Relaxed structures: Ia-3 Dy2O3(110) on P-4m2 InGaSb2(112) [zincblende (110)]

2 cells of Dy2O3(110) on 3 of InGaSb2(112), with [001] along [20-1]; the film is strained by +3.9% and +3.0% in the plane and −2.5% along its normal. The learned potential PET-MAD placed the film on the substrate, for up to three pairs of terminations. DFT then relaxed up to 6 Å on each side of the interface, with the rest of the substrate held and the rest of the film rigid, and the same atoms of each slab alone.

The strained slab of Ia-3 Dy2O3(110) alone (80 Dy and 120 O atoms), relaxed in r2SCAN+rVV10:
200
Lattice="6.2857 8.9621 0 -12.5714 8.9621 0 0 0 30.24" pbc="T T F"
O -5.959 4.44 6.751
O -9.101 13.402 6.751
O -2.546 2.865 6.851
Dy -9.458 8.807 6.874
O -7.238 8.808 6.931
Dy -0.03 8.807 6.874
O 2.19 8.808 6.932
O -5.689 11.827 6.85
Dy -0.534 2.026 7.047
O -11.681 9.238 7.033
O -2.253 9.239 7.033
Dy -3.677 10.988 7.047
Dy -6.745 6.546 7.051
Dy 2.683 6.546 7.051
O -9.118 6.755 7.126
O 0.31 6.755 7.126
Dy -3.789 4.727 7.197
O -4.62 6.858 7.193
O 4.808 6.858 7.193
Dy -6.932 13.689 7.197
O 0.514 3.377 8.312
O -2.628 12.339 8.312
Dy -6.762 10.384 8.36
Dy 2.667 10.384 8.36
O -9.133 10.217 8.473
O 0.296 10.216 8.473
O -2.347 5.866 8.613
Dy -3.368 7.925 8.583
Dy -9.746 12.453 8.64
Dy -0.318 12.453 8.64
O -5.49 14.828 8.613
Dy -6.51 16.887 8.582
O -1.336 1.085 8.767
O -4.479 10.047 8.767
Dy -0.118 5.549 8.914
Dy -3.26 14.511 8.914
O -4.34 3.643 8.995
O -7.177 5.688 9.001
O 2.251 5.688 9.001
O -7.483 12.605 8.995
Dy -0.045 2.207 10.336
O -7.131 9.289 10.324
O 2.298 9.288 10.324
Dy -3.188 11.169 10.336
O -4.503 6.868 10.36
O -7.646 15.83 10.36
Dy -3.22 4.959 10.531
O -11.76 8.974 10.476
O -2.331 8.974 10.476
Dy -9.511 9.38 10.538
Dy -0.082 9.38 10.538
Dy -6.363 13.921 10.531
O -9.173 7.112 10.56
O 0.255 7.112 10.56
O -0.967 4.311 10.696
Dy -6.767 7.052 10.738
Dy 2.662 7.052 10.738
O -10.439 11.583 10.679
O -1.011 11.583 10.679
O -4.11 13.273 10.696
O -4.076 3.488 12.019
O -7.219 12.45 12.019
O -1.134 1.469 12.101
Dy -3.649 8.128 12.108
O -4.277 10.431 12.101
Dy -6.791 17.09 12.108
O -7.376 5.421 12.232
O 2.053 5.421 12.232
Dy -0.273 5.752 12.331
Dy -6.557 10.234 12.33
Dy 2.871 10.234 12.33
Dy -3.416 14.714 12.331
O -2.598 6.085 12.43
O -5.741 15.047 12.43
O -5.897 8.02 12.64
O 3.531 8.02 12.64
O -8.838 10.037 12.558
O 0.591 10.037 12.558
Dy -9.465 12.341 12.552
Dy -0.036 12.341 12.552
Dy -3.2 4.469 13.933
Dy -6.343 13.431 13.933
O -9.011 7.176 13.98
O 0.417 7.175 13.98
O -12.136 8.88 13.986
O -2.708 8.88 13.986
O -0.815 4.398 14.1
O -3.958 13.36 14.1
Dy -0.462 2.119 14.153
Dy -6.769 6.565 14.15
Dy 2.659 6.565 14.15
Dy -3.605 11.081 14.153
O -10.781 11.501 14.204
O -1.352 11.501 14.204
O -2.826 2.236 14.32
O -5.456 4.638 14.322
O -5.968 11.198 14.32
O -8.599 13.6 14.322
Dy -9.916 9.264 14.371
Dy -0.487 9.264 14.371
O -2.842 5.764 15.741
Dy -0.476 5.934 15.75
O -5.713 7.885 15.661
O 3.715 7.885 15.661
O -5.985 14.726 15.741
Dy -3.619 14.896 15.75
O -8.619 10.382 15.879
O 0.81 10.382 15.879
Dy -3.413 7.993 15.973
Dy -9.703 12.477 15.974
Dy -0.274 12.477 15.974
Dy -6.556 16.955 15.973
O -7.641 5.608 16.069
O 1.788 5.608 16.069
O -0.844 1.26 16.204
Dy -6.352 10.051 16.196
Dy 3.077 10.051 16.196
O -3.987 10.222 16.204
O -10.545 8.103 16.285
O -1.116 8.103 16.285
O -0.861 4.788 17.627
Dy -6.341 6.726 17.576
Dy 3.087 6.726 17.576
O -10.803 11.351 17.624
O -1.374 11.351 17.624
O -4.004 13.75 17.627
O -5.477 4.487 17.742
O -8.62 13.449 17.742
O -2.87 2.625 17.846
Dy -3.227 4.906 17.794
Dy -9.49 9.425 17.796
Dy -0.061 9.425 17.796
O -6.013 11.587 17.846
Dy -6.369 13.868 17.794
Dy -0.491 2.555 18.013
O -4.122 7.109 17.96
O -7.245 8.812 17.966
O 2.183 8.812 17.966
Dy -3.633 11.517 18.013
O -7.265 16.071 17.96
O -10.382 7.992 19.3
O -0.954 7.992 19.3
O -7.42 5.952 19.379
O 2.009 5.952 19.379
Dy -9.938 12.619 19.395
Dy -0.51 12.619 19.395
O -1.083 0.935 19.541
O -4.226 9.897 19.541
Dy -0.269 5.749 19.592
Dy -6.547 10.236 19.609
Dy 2.881 10.236 19.609
Dy -3.412 14.711 19.592
O -8.873 10.585 19.688
O 0.556 10.585 19.688
Dy -3.152 7.856 19.803
Dy -6.295 16.818 19.803
O 0.376 3.526 19.936
O -2.547 5.566 19.865
O -2.767 12.489 19.936
O -5.69 14.528 19.865
O -5.809 4.449 21.25
Dy -9.448 9.009 21.249
Dy -0.02 9.009 21.249
O -8.952 13.411 21.25
O -2.723 2.7 21.313
O -7.128 8.892 21.344
O 2.301 8.892 21.344
O -5.865 11.662 21.313
Dy -6.744 6.633 21.465
Dy 2.685 6.633 21.465
Dy -0.501 2.072 21.565
O -9.098 6.719 21.563
O 0.331 6.719 21.563
O -4.453 7.02 21.552
O -11.75 9.104 21.648
O -2.321 9.104 21.648
Dy -3.643 11.034 21.565
O -7.596 15.982 21.552
Dy -3.537 4.824 21.837
Dy -6.68 13.786 21.837
O 0.555 3.482 22.908
O -9.09 10.363 22.913
O 0.339 10.363 22.913
O -2.588 12.444 22.908
Dy -6.803 10.525 22.974
Dy 2.625 10.525 22.974
Dy -3.403 8.013 23.114
Dy -9.618 12.533 23.122
Dy -0.19 12.533 23.122
Dy -6.546 16.975 23.114
O -2.184 6.09 23.205
O -4.696 9.767 23.247
O 4.732 9.766 23.247
O -5.327 15.052 23.205
Dy 0.03 5.5 23.287
Dy -3.113 14.462 23.287
O -7.225 5.742 23.431
O 2.203 5.742 23.431
O -4.312 3.592 23.502
O -7.455 12.554 23.502

The interface (80 Dy, 30 Ga, 30 In, 120 O and 60 Sb atoms), relaxed in r2SCAN+rVV10:
320
Lattice="6.2857 8.9621 0 -12.5714 8.9621 0 0 0 53.76" pbc="T T F"
Sb -11.076 8.559 7.081
Sb -4.79 8.559 7.081
Sb 1.496 8.559 7.081
Sb -5.007 4.318 7.232
Sb 1.278 4.318 7.232
Sb -5.007 13.28 7.232
In -9.893 10.956 7.924
In -3.607 10.956 7.924
In 2.678 10.956 7.924
Ga -3.583 6.405 7.988
Ga 2.702 6.405 7.988
Ga -3.583 15.367 7.988
Ga 0.04 4.2 9.605
Sb -7.804 6.367 9.611
Sb -1.518 6.367 9.611
In -6.205 8.692 9.557
In 0.081 8.692 9.557
Ga -6.246 13.162 9.605
Ga 0.04 13.162 9.605
Sb -7.804 15.329 9.611
In -6.205 17.654 9.557
Sb -1.528 2.045 9.767
Sb -7.814 11.007 9.767
Sb -1.528 11.007 9.767
Sb -4.714 4.149 11.819
Sb 1.571 4.149 11.819
Sb -4.714 13.111 11.819
In -3.143 6.468 11.896
In 3.143 6.468 11.896
Ga -9.428 10.949 11.896
Ga -3.143 10.949 11.896
Ga 3.143 10.949 11.896
In -3.143 15.43 11.896
Sb -11 8.787 11.974
Sb -4.714 8.787 11.974
Sb 1.571 8.787 11.974
Sb -1.571 1.944 14.059
In 0 4.263 14.137
Ga -6.286 8.745 14.137
Ga 0 8.745 14.137
Sb -7.857 10.906 14.059
Sb -1.571 10.906 14.059
In -6.286 13.226 14.137
In 0 13.226 14.137
Ga -6.286 17.707 14.137
Sb -7.857 6.583 14.214
Sb -1.571 6.583 14.214
Sb -7.857 15.545 14.214
Sb -11 8.702 16.299
Sb -4.714 8.702 16.299
Sb 1.571 8.702 16.299
Ga -3.143 6.54 16.377
Ga 3.143 6.54 16.377
In -9.428 11.021 16.377
In -3.143 11.021 16.377
In 3.143 11.021 16.377
Ga -3.143 15.502 16.377
Sb -4.714 4.378 16.454
Sb 1.571 4.378 16.454
Sb -4.714 13.341 16.454
Sb -7.857 6.498 18.54
Sb -1.571 6.498 18.54
Sb -7.857 15.46 18.54
Ga 0 4.336 18.617
In -6.286 8.817 18.617
In 0 8.817 18.617
Ga -6.286 13.298 18.617
Ga 0 13.298 18.617
In -6.286 17.779 18.617
Sb -1.571 2.174 18.694
Sb -7.857 11.136 18.694
Sb -1.571 11.136 18.694
Sb -4.714 4.294 20.78
Sb 1.571 4.294 20.78
Sb -4.714 13.256 20.78
In -3.143 6.613 20.857
In 3.143 6.613 20.857
Sb -11 8.932 20.935
Sb -4.714 8.932 20.935
Sb 1.571 8.932 20.935
Ga -9.428 11.094 20.857
Ga -3.143 11.094 20.857
Ga 3.143 11.094 20.857
In -3.143 15.575 20.857
Sb -1.528 2.038 22.978
Sb -1.41 6.766 23.029
Ga -6.343 8.898 23.02
Sb -7.891 11.055 23.049
Sb -1.568 11.061 23.004
In 0.028 4.356 23.097
In -0.032 13.409 23.063
Sb -7.922 6.751 23.223
Ga 0.086 8.95 23.151
In -6.237 13.344 23.175
Sb -7.811 15.665 23.163
Ga -6.214 17.822 23.195
Sb -4.419 4.609 25.139
Ga -2.962 6.809 25.116
Sb -4.633 8.877 25.078
Ga 3.233 6.666 25.341
In 3.233 11.097 25.296
In -3.159 11.257 25.305
Sb 1.662 4.458 25.396
Sb 1.633 8.799 25.364
In -9.416 11.023 25.425
Ga -9.445 6.755 25.461
Sb -11.146 8.819 25.572
Sb -4.739 13.55 25.584
Ga -6.462 4.638 26.685
Ga -0.467 4.439 26.913
In -6.667 8.851 26.908
Sb -1.673 6.738 27.397
Sb -1.354 11.433 27.393
Sb -7.964 6.521 27.738
Sb 4.313 6.472 27.744
Sb -1.959 2.452 27.85
In 0.076 8.982 27.75
In 5.728 9.006 27.834
Sb -7.889 11.193 27.82
Ga -6.37 13.315 27.76
O -5.591 13.353 29.484
O 0.88 9.334 29.749
O 0.534 2.196 29.916
O -2.488 4.282 30.127
O 5.435 8.531 30.1
O -2.664 11.169 30.078
Dy -6.063 15.478 30.113
Dy -2.983 6.417 30.191
Dy 3.038 8.789 30.184
Dy -3.239 13.281 30.188
Dy -0.193 4.289 30.314
Dy -6.506 8.799 30.337
O -4.257 8.325 30.408
O -8.591 9.391 30.383
Dy -9.906 11.233 30.442
Dy -0.528 11.256 30.447
O 1.976 4.462 30.595
O -0.902 6.537 30.641
O -1.104 13.406 30.563
O -4.042 15.46 30.653
Dy -3.564 10.018 31.65
Dy -0.335 1.159 31.671
O 2.341 7.479 31.709
O -7.124 7.4 31.829
O 3.551 10.11 31.797
O -7.086 14.662 31.785
O -4.05 5.653 31.929
Dy -9.366 8.046 31.932
Dy 0.065 7.996 31.921
O -5.904 10.194 31.9
Dy -3.153 3.492 32.003
Dy -6.29 12.486 31.97
O -1.196 9.883 32.081
O 0.903 12.018 32.07
O -8.504 12.108 32.085
O -4.022 12.452 32.068
O -0.771 3.335 32.196
Dy -6.252 5.278 32.215
Dy 3.176 5.273 32.164
O -10.704 9.984 32.163
O -0.975 6.735 33.499
O 5.549 8.808 33.547
O -4.166 15.659 33.545
Dy -6.224 8.636 33.626
Dy 3.217 8.643 33.58
O -3.88 8.823 33.594
O 1.9 4.212 33.738
O -1.265 13.132 33.741
Dy -3.308 6.595 33.845
Dy -9.579 11.074 33.817
Dy -0.153 11.05 33.815
Dy -6.433 15.564 33.837
O -8.5 8.979 33.903
O 0.945 8.964 33.88
Dy -0.367 4.545 34.043
O -5.914 13.297 34.005
Dy -3.522 13.509 34.008
O -2.705 4.383 34.065
O -5.624 6.508 34.147
O 3.806 6.508 34.089
Dy -9.803 7.865 35.407
Dy -0.375 7.865 35.407
O -5.855 9.804 35.458
O 3.574 9.804 35.458
O -8.485 12.203 35.454
O 0.944 12.203 35.454
Dy -0.347 0.724 35.624
Dy -6.655 5.167 35.626
Dy 2.773 5.167 35.626
Dy -3.49 9.686 35.624
O -10.667 10.105 35.572
O -1.239 10.105 35.572
O -0.703 3.005 35.677
O -3.846 11.967 35.677
Dy -3.083 3.075 35.843
O 0.529 5.78 35.797
O -2.594 7.483 35.791
Dy -6.225 12.037 35.843
O -2.614 14.742 35.797
O -5.737 16.445 35.791
O -5.783 6.623 37.136
O 3.645 6.623 37.136
O -8.725 8.642 37.218
O 0.704 8.642 37.218
Dy -9.353 10.945 37.225
Dy 0.075 10.945 37.225
O -2.483 4.69 37.348
O -5.626 13.652 37.348
Dy -0.158 4.359 37.447
Dy -6.444 8.839 37.446
Dy 2.984 8.839 37.446
Dy -3.3 13.321 37.447
O 2.168 4.026 37.547
O -0.975 12.988 37.547
Dy -3.537 6.732 37.668
O -4.164 9.036 37.675
O 5.264 9.036 37.675
Dy -6.68 15.694 37.668
O -7.105 11.053 37.757
O 2.324 11.053 37.757
Dy -6.659 5.642 39.05
Dy 2.769 5.642 39.05
O -0.848 2.936 39.096
O -10.294 10.194 39.103
O -0.865 10.194 39.103
O -3.99 11.898 39.096
O 0.385 5.713 39.217
O -2.758 14.675 39.217
Dy -3.09 3.546 39.267
O -2.221 7.572 39.32
Dy -9.397 7.992 39.269
Dy 0.031 7.992 39.269
Dy -6.232 12.508 39.267
O -5.364 16.535 39.32
O -4.402 5.473 39.438
O -7.033 7.875 39.436
O 2.395 7.875 39.436
O -7.545 14.435 39.438
Dy 0.057 0.846 39.487
Dy -3.086 9.809 39.487
O -7.289 11.188 40.777
O 2.14 11.188 40.777
Dy 0.046 4.177 40.866
O 2.412 4.347 40.858
Dy -3.097 13.139 40.866
O -0.731 13.309 40.858
O -4.383 8.691 40.995
O 5.045 8.691 40.995
Dy -3.299 6.596 41.09
Dy -9.589 11.08 41.089
Dy -0.16 11.08 41.089
Dy -6.442 15.558 41.09
O -2.218 4.503 41.185
O -5.361 13.465 41.185
O -9.015 8.851 41.321
O 0.413 8.851 41.321
Dy -6.65 9.022 41.312
Dy 2.779 9.022 41.312
O 0.686 2.008 41.401
O -2.457 10.97 41.401
Dy -3.528 3.371 42.69
O 0.422 5.356 42.742
O -2.181 7.73 42.73
Dy -6.671 12.333 42.69
O -2.721 14.318 42.742
O -5.324 16.692 42.73
Dy -0.386 0.701 42.904
Dy -6.631 5.209 42.885
Dy 2.798 5.209 42.885
O -4.396 5.637 42.854
Dy -3.529 9.664 42.904
O -7.539 14.599 42.854
O -6.992 7.479 42.957
O 2.437 7.479 42.957
Dy -9.339 7.56 43.09
Dy 0.089 7.56 43.09
O -5.752 10.245 43.062
O 3.676 10.245 43.062
O -8.897 11.939 43.103
O 0.531 11.939 43.103
O 0.467 2.203 44.438
O -2.415 4.221 44.432
O -2.675 11.165 44.438
O -5.558 13.183 44.432
Dy -3.07 6.519 44.526
Dy -6.213 15.481 44.526
O -8.723 9.174 44.661
O 0.705 9.174 44.661
Dy -0.155 4.405 44.798
O -4.094 8.534 44.826
O 5.334 8.534 44.826
Dy -3.298 13.367 44.798
Dy -6.372 8.825 44.85
Dy 3.056 8.825 44.85
O 2.142 4.581 44.958
O -1.001 13.543 44.958
O -0.818 6.638 45.12
Dy -9.789 11.225 45.083
Dy -0.36 11.225 45.083
O -3.961 15.6 45.12
O -5.804 10.367 46.245
O 3.624 10.367 46.245
Dy -0.378 1.334 46.257
O -4.027 5.716 46.325
Dy -3.52 10.296 46.257
O -7.169 14.678 46.325
Dy -3.071 3.522 46.397
O -7.23 7.32 46.422
O 2.199 7.32 46.422
Dy -9.344 8.094 46.394
Dy 0.085 8.094 46.394
Dy -6.213 12.484 46.397
O -8.498 12.226 46.531
O 0.93 12.226 46.531
Dy -6.081 5.364 46.567
Dy 3.348 5.364 46.567
O -10.791 9.718 46.606
O -1.363 9.718 46.606
O -0.821 3.482 46.686
O -3.963 12.444 46.686

The strained slab of Ia-3 Dy2O3(110) alone (80 Dy and 120 O atoms), relaxed in r2SCAN+rVV10:
200
Lattice="6.2857 8.9621 0 -12.5714 8.9621 0 0 0 30.24" pbc="T T F"
O 0.652 2.274 6.749
O -2.491 11.236 6.749
O -2.328 4.318 6.82
O -5.471 13.28 6.82
Dy -2.826 6.453 6.971
O -8.396 9.539 7.021
O 1.033 9.539 7.021
Dy -5.969 15.415 6.971
Dy -0.04 4.318 7.136
O -4.091 8.375 7.091
O 5.337 8.375 7.091
Dy -3.182 13.281 7.136
Dy -6.314 8.892 7.151
Dy 3.115 8.892 7.151
O 2.17 4.547 7.341
Dy -9.787 11.287 7.292
Dy -0.358 11.287 7.292
O -0.973 13.509 7.341
O -0.769 6.627 7.379
O -3.912 15.588 7.379
Dy -0.237 1.125 8.422
Dy -3.379 10.087 8.422
O -6.978 7.504 8.598
O 2.451 7.504 8.598
O -3.85 5.753 8.691
Dy -9.221 8.126 8.693
Dy 0.207 8.126 8.693
O -5.738 10.216 8.705
O 3.69 10.216 8.705
O -6.993 14.715 8.691
Dy -2.995 3.566 8.79
Dy -6.138 12.528 8.79
O -10.548 10.026 8.933
O -1.119 10.026 8.933
O -8.383 12.146 8.904
O 1.046 12.146 8.904
O -0.642 3.404 8.997
Dy -6.115 5.338 9.008
Dy 3.314 5.338 9.008
O -3.785 12.367 8.996
O -0.852 6.791 10.314
O -3.995 15.753 10.314
Dy -6.074 8.7 10.441
Dy 3.354 8.7 10.442
O -3.733 8.887 10.385
O 5.696 8.887 10.385
O 2.033 4.268 10.555
Dy -9.439 11.136 10.641
Dy -0.011 11.136 10.641
O -1.109 13.23 10.555
Dy -3.146 6.67 10.656
O -8.359 9.05 10.696
O 1.069 9.05 10.697
Dy -6.289 15.632 10.656
O -2.579 4.438 10.862
Dy -0.233 4.613 10.854
O -5.48 6.574 10.938
O 3.949 6.574 10.939
O -5.722 13.4 10.862
Dy -3.376 13.575 10.854
Dy -9.658 7.936 12.225
Dy -0.229 7.936 12.225
O -5.709 9.874 12.276
O 3.719 9.874 12.276
O -8.339 12.274 12.273
O 1.089 12.274 12.273
Dy -0.201 0.795 12.443
Dy -6.51 5.238 12.445
Dy 2.919 5.238 12.445
Dy -3.344 9.757 12.443
O -10.522 10.175 12.391
O -1.093 10.175 12.391
O -0.558 3.075 12.496
O -3.701 12.037 12.496
O 0.675 5.85 12.616
O -2.449 7.554 12.61
O -2.468 14.812 12.616
O -5.591 16.516 12.61
Dy -2.937 3.146 12.662
Dy -6.08 12.108 12.662
O -5.638 6.694 13.955
O 3.791 6.694 13.955
O -8.579 8.712 14.037
O 0.849 8.712 14.037
Dy -9.208 11.016 14.044
Dy 0.221 11.016 14.044
O -2.338 4.761 14.167
O -5.48 13.723 14.167
Dy -0.012 4.429 14.266
Dy -6.299 8.91 14.265
Dy 3.13 8.91 14.265
Dy -3.155 13.391 14.266
O 2.313 4.097 14.365
O -0.829 13.059 14.365
Dy -3.391 6.803 14.487
O -4.018 9.107 14.494
O 5.41 9.107 14.494
Dy -6.534 15.765 14.487
O -6.959 11.124 14.576
O 2.469 11.124 14.576
O -0.702 3.006 15.915
Dy -6.514 5.713 15.869
Dy 2.915 5.713 15.869
O -10.149 10.264 15.922
O -0.72 10.264 15.922
O -3.845 11.968 15.915
O 0.531 5.784 16.036
O -2.612 14.746 16.036
Dy -2.944 3.617 16.086
O -2.075 7.643 16.139
Dy -9.252 8.062 16.088
Dy 0.177 8.062 16.088
Dy -6.087 12.579 16.086
O -5.218 16.605 16.139
Dy 0.202 0.917 16.306
O -4.257 5.543 16.257
O -6.888 7.945 16.255
O 2.541 7.946 16.255
Dy -2.941 9.879 16.306
O -7.4 14.505 16.257
O -7.143 11.259 17.596
O 2.285 11.259 17.596
Dy 0.192 4.248 17.685
O 2.557 4.417 17.677
Dy -2.951 13.21 17.685
O -0.586 13.379 17.677
O -4.237 8.761 17.814
O 5.191 8.761 17.814
Dy -3.154 6.666 17.909
Dy -9.443 11.151 17.908
Dy -0.015 11.151 17.908
Dy -6.296 15.629 17.909
O -2.072 4.574 18.004
O -5.215 13.536 18.004
O -8.87 8.921 18.14
O 0.559 8.921 18.14
Dy -6.504 9.092 18.131
Dy 2.924 9.092 18.131
O 0.832 2.078 18.22
O -2.311 11.04 18.22
Dy -3.382 3.442 19.509
O -2.035 7.801 19.549
Dy -6.525 12.404 19.509
O -5.178 16.763 19.549
O 0.567 5.426 19.561
O -2.575 14.389 19.561
Dy -0.241 0.772 19.723
Dy -6.485 5.279 19.704
Dy 2.943 5.279 19.704
O -4.251 5.708 19.673
Dy -3.384 9.734 19.723
O -7.394 14.67 19.673
O -6.846 7.55 19.776
O 2.582 7.55 19.776
Dy -9.194 7.63 19.909
Dy 0.235 7.63 19.909
O -5.607 10.316 19.881
O 3.822 10.316 19.881
O -8.752 12.009 19.922
O 0.677 12.009 19.922
O 0.613 2.273 21.257
O -2.269 4.292 21.251
Dy -2.925 6.589 21.345
O -2.53 11.235 21.257
O -5.412 13.254 21.251
Dy -6.068 15.551 21.345
O -8.578 9.245 21.48
O 0.851 9.245 21.48
Dy -0.009 4.476 21.617
O -3.949 8.604 21.645
O 5.48 8.604 21.645
Dy -3.152 13.438 21.617
Dy -6.227 8.895 21.669
Dy 3.202 8.895 21.669
O 2.287 4.652 21.777
O -0.855 13.614 21.777
O -0.672 6.708 21.939
Dy -9.643 11.295 21.902
Dy -0.215 11.295 21.902
O -3.815 15.67 21.939
Dy -0.232 1.405 23.076
O -3.881 5.786 23.144
O -5.659 10.437 23.064
Dy -3.375 10.367 23.076
O 3.77 10.437 23.064
O -7.024 14.748 23.144
Dy -2.925 3.593 23.216
O -7.084 7.391 23.241
O 2.344 7.39 23.241
Dy -9.198 8.164 23.213
Dy 0.231 8.164 23.213
Dy -6.068 12.555 23.216
O -8.353 12.296 23.35
O 1.076 12.296 23.35
Dy -5.935 5.435 23.386
Dy 3.493 5.435 23.386
O -10.646 9.788 23.425
O -1.217 9.788 23.425
O -0.675 3.553 23.505
O -3.818 12.515 23.505
